Relaxed crystal structures

La7YZr6N14 (R-3), relaxed in r2SCAN:
{"group": "R-3", "cell": {"a": 9.037, "c": 17.651}, "sites": [["La", "3a", 0, 0, 0], ["La", "18f", 0.1443, 0.428, -0.0001], ["Y", "3b", 0, 0, 0.5], ["Zr", "18f", 0.143, 0.4292, 0.4999], ["N", "6c", 0, 0, 0.2352], ["N", "18f", 0.2506, 0.0513, 0.5705], ["N", "18f", 0.5243, 0.9043, 0.569]]}

SrLa7Zr6N14 (R-3), relaxed in r2SCAN:
{"group": "R-3", "cell": {"a": 9.126, "c": 17.593}, "sites": [["La", "3a", 0, 0, 0], ["La", "18f", 0.1463, 0.4274, 0.0001], ["Sr", "3b", 0, 0, 0.5], ["Zr", "18f", 0.1434, 0.4303, 0.4997], ["N", "6c", 0, 0, 0.2348], ["N", "18f", 0.2663, 0.0565, 0.5728], ["N", "18f", 0.526, 0.9042, 0.5696]]}

NaLa7Zr6N14 (R-3), relaxed in r2SCAN:
{"group": "R-3", "cell": {"a": 9.082, "c": 17.472}, "sites": [["La", "3a", 0, 0, 0], ["La", "18f", 0.1494, 0.4302, 0.0022], ["Na", "3b", 0, 0, 0.5], ["Zr", "18f", 0.1418, 0.4255, 0.4993], ["N", "6c", 0, 0, 0.2349], ["N", "18f", 0.2652, 0.0561, 0.5735], ["N", "18f", 0.5288, 0.9057, 0.5701]]}

BaLa7Zr6N14 (R-3), relaxed in r2SCAN:
{"group": "R-3", "cell": {"a": 9.207, "c": 17.564}, "sites": [["La", "3a", 0, 0, 0], ["La", "18f", 0.1469, 0.4273, 0.0001], ["Ba", "3b", 0, 0, 0.5], ["Zr", "18f", 0.145, 0.4337, 0.4997], ["N", "6c", 0, 0, 0.2343], ["N", "18f", 0.2781, 0.0599, 0.5733], ["N", "18f", 0.5258, 0.9034, 0.5702]]}

La7AcZr6N14 (R-3), relaxed in r2SCAN:
{"group": "R-3", "cell": {"a": 9.171, "c": 17.665}, "sites": [["La", "3a", 0, 0, 0], ["La", "18f", 0.1447, 0.4265, -0.0011], ["Ac", "3b", 0, 0, 0.5], ["Zr", "18f", 0.1446, 0.435, 0.5001], ["N", "6c", 0, 0, 0.2343], ["N", "18f", 0.2691, 0.0559, 0.5717], ["N", "18f", 0.5236, 0.9034, 0.5696]]}

SrLa6ThZr6N14 (R-3), relaxed in r2SCAN:
{"group": "R-3", "cell": {"a": 9.131, "c": 17.513}, "sites": [["Th", "3a", 0, 0, 0], ["La", "18f", 0.1472, 0.4297, 0.0003], ["Sr", "3b", 0, 0, 0.5], ["Zr", "18f", 0.1441, 0.4297, 0.4994], ["N", "6c", 0, 0, 0.2348], ["N", "18f", 0.2667, 0.0561, 0.5717], ["N", "18f", 0.52, 0.8969, 0.5719]]}

La6ThZr7N14 (R-3), relaxed in r2SCAN:
{"group": "R-3", "cell": {"a": 8.959, "c": 17.615}, "sites": [["Th", "3a", 0, 0, 0], ["La", "18f", 0.1436, 0.4302, 0], ["Zr", "3b", 0, 0, 0.5], ["Zr", "18f", 0.1429, 0.4279, 0.4997], ["N", "6c", 0, 0, 0.2347], ["N", "18f", 0.2389, 0.0482, 0.5677], ["N", "18f", 0.5191, 0.8987, 0.5701]]}

SrLa8Zr7N16 (R-3m), relaxed in r2SCAN:
{"group": "R-3m", "cell": {"a": 6.886, "c": 35.18}, "sites": [["Sr", "3a", 0, 0, 0], ["Zr", "9e", 0.5, 0, 0], ["Zr", "3b", 0, 0, 0.5], ["Zr", "9d", 0.5, 0, 0.5], ["La", "6c", 0, 0, 0.25], ["La", "18h", 0.4993, 0.5007, 0.2499], ["N", "6c", 0, 0, 0.1321], ["N", "18h", 0.4989, 0.5011, 0.1327], ["N", "6c", 0, 0, 0.3685], ["N", "18h", 0.8196, 0.1804, 0.0369]]}

SrLa8Zr7N16 (P-1), relaxed in r2SCAN:
{"group": "P-1", "cell": {"a": 6.197, "b": 9.101, "c": 9.107, "alpha": 98.25, "beta": 83.98, "gamma": 108.36}, "sites": [["Sr", "1a", 0, 0, 0], ["Zr", "2i", -0.003, 0.3775, 0.1266], ["Zr", "2i", 0.0038, 0.7497, 0.2527], ["Zr", "2i", 0.0006, 0.1264, 0.3752], ["Zr", "1g", 0, 0.5, 0.5], ["La", "2i", 0.502, 0.6833, 0.0637], ["La", "2i", 0.5007, 0.0636, 0.1888], ["La", "2i", 0.4996, 0.4406, 0.3156], ["La", "2i", 0.5013, 0.8123, 0.4419], ["N", "2i", 0.7756, 0.1832, 0.9631], ["N", "2i", 0.7788, 0.7709, 0.8249], ["N", "2i", 0.7787, 0.9077, 0.2387], ["N", "2i", 0.7954, 0.5398, 0.0949], ["N", "2i", 0.7933, 0.2909, 0.339], ["N", "2i", 0.7998, 0.6664, 0.4682], ["N", "2i", 0.7914, 0.041, 0.5941], ["N", "2i", 0.7938, 0.4141, 0.7144]]}

SrLa8Zr7N16 (P-1), relaxed in r2SCAN:
{"group": "P-1", "cell": {"a": 7.874, "b": 7.879, "c": 9.103, "alpha": 114.31, "beta": 104.36, "gamma": 70.58}, "sites": [["Sr", "1a", 0, 0, 0], ["Zr", "2i", 0.6233, 0.3758, 0.1246], ["Zr", "2i", 0.2495, 0.7475, 0.2511], ["Zr", "2i", 0.8744, 0.128, 0.3771], ["Zr", "1h", 0.5, 0.5, 0.5], ["La", "2i", 0.6872, 0.813, 0.4331], ["La", "2i", 0.0598, 0.4393, 0.3143], ["La", "2i", 0.4341, 0.0654, 0.1908], ["La", "2i", 0.81, 0.6915, 0.0618], ["N", "2i", 0.7125, 0.0705, 0.1207], ["N", "2i", 0.1285, 0.6496, 0.9815], ["N", "2i", 0.8577, 0.9253, 0.704], ["N", "2i", 0.362, 0.4311, 0.2339], ["N", "2i", 0.9893, 0.8024, 0.3539], ["N", "2i", 0.6108, 0.1835, 0.4827], ["N", "2i", 0.2384, 0.5523, 0.6044], ["N", "2i", 0.4923, 0.3021, 0.8582]]}

SrLa6Zr7N14 (R-3), relaxed in r2SCAN:
{"group": "R-3", "cell": {"a": 8.958, "c": 17.654}, "sites": [["Sr", "3a", 0, 0, 0], ["La", "18f", 0.1426, 0.4282, -0.0001], ["Zr", "3b", 0, 0, 0.5], ["Zr", "18f", 0.1439, 0.4293, 0.5003], ["N", "6c", 0, 0, 0.235], ["N", "18f", 0.2383, 0.0473, 0.5686], ["N", "18f", 0.5252, 0.9065, 0.5684]]}

SrLa8Zr7N16 (P1), relaxed in r2SCAN:
{"group": "P1", "cell": {"a": 7.886, "b": 7.89, "c": 9.099, "alpha": 114.31, "beta": 104.35, "gamma": 70.46}, "sites": [["La", "1a", 0, 0, 0], ["Zr", "1a", 0.6216, 0.3777, 0.1257], ["Zr", "1a", 0.3791, 0.621, 0.8738], ["Zr", "1a", 0.2507, 0.7454, 0.2525], ["Zr", "1a", 0.7487, 0.2527, 0.7467], ["Zr", "1a", 0.8735, 0.1287, 0.3786], ["Zr", "1a", 0.1263, 0.8695, 0.6197], ["Zr", "1a", 0.4986, 0.4998, 0.4993], ["La", "1a", 0.6882, 0.8111, 0.4336], ["La", "1a", 0.3119, 0.1863, 0.5639], ["Sr", "1a", 0.0613, 0.4377, 0.3127], ["La", "1a", 0.9389, 0.5596, 0.6842], ["La", "1a", 0.4375, 0.0645, 0.1899], ["La", "1a", 0.5639, 0.9334, 0.8083], ["La", "1a", 0.8107, 0.6875, 0.0616], ["La", "1a", 0.1912, 0.3096, 0.9363], ["N", "1a", 0.7176, 0.0701, 0.1208], ["N", "1a", 0.2828, 0.9298, 0.8798], ["N", "1a", 0.1282, 0.6533, 0.9823], ["N", "1a", 0.8707, 0.3447, 0.0137], ["N", "1a", 0.8604, 0.9252, 0.7059], ["N", "1a", 0.1428, 0.0683, 0.2923], ["N", "1a", 0.365, 0.4286, 0.2315], ["N", "1a", 0.6373, 0.5676, 0.765], ["N", "1a", 0.9881, 0.8039, 0.3549], ["N", "1a", 0.0103, 0.1976, 0.6437], ["N", "1a", 0.6107, 0.1817, 0.4811], ["N", "1a", 0.3886, 0.815, 0.516], ["N", "1a", 0.2398, 0.5513, 0.6053], ["N", "1a", 0.7593, 0.4482, 0.3965], ["N", "1a", 0.4901, 0.3029, 0.857], ["N", "1a", 0.5102, 0.6956, 0.1425]]}
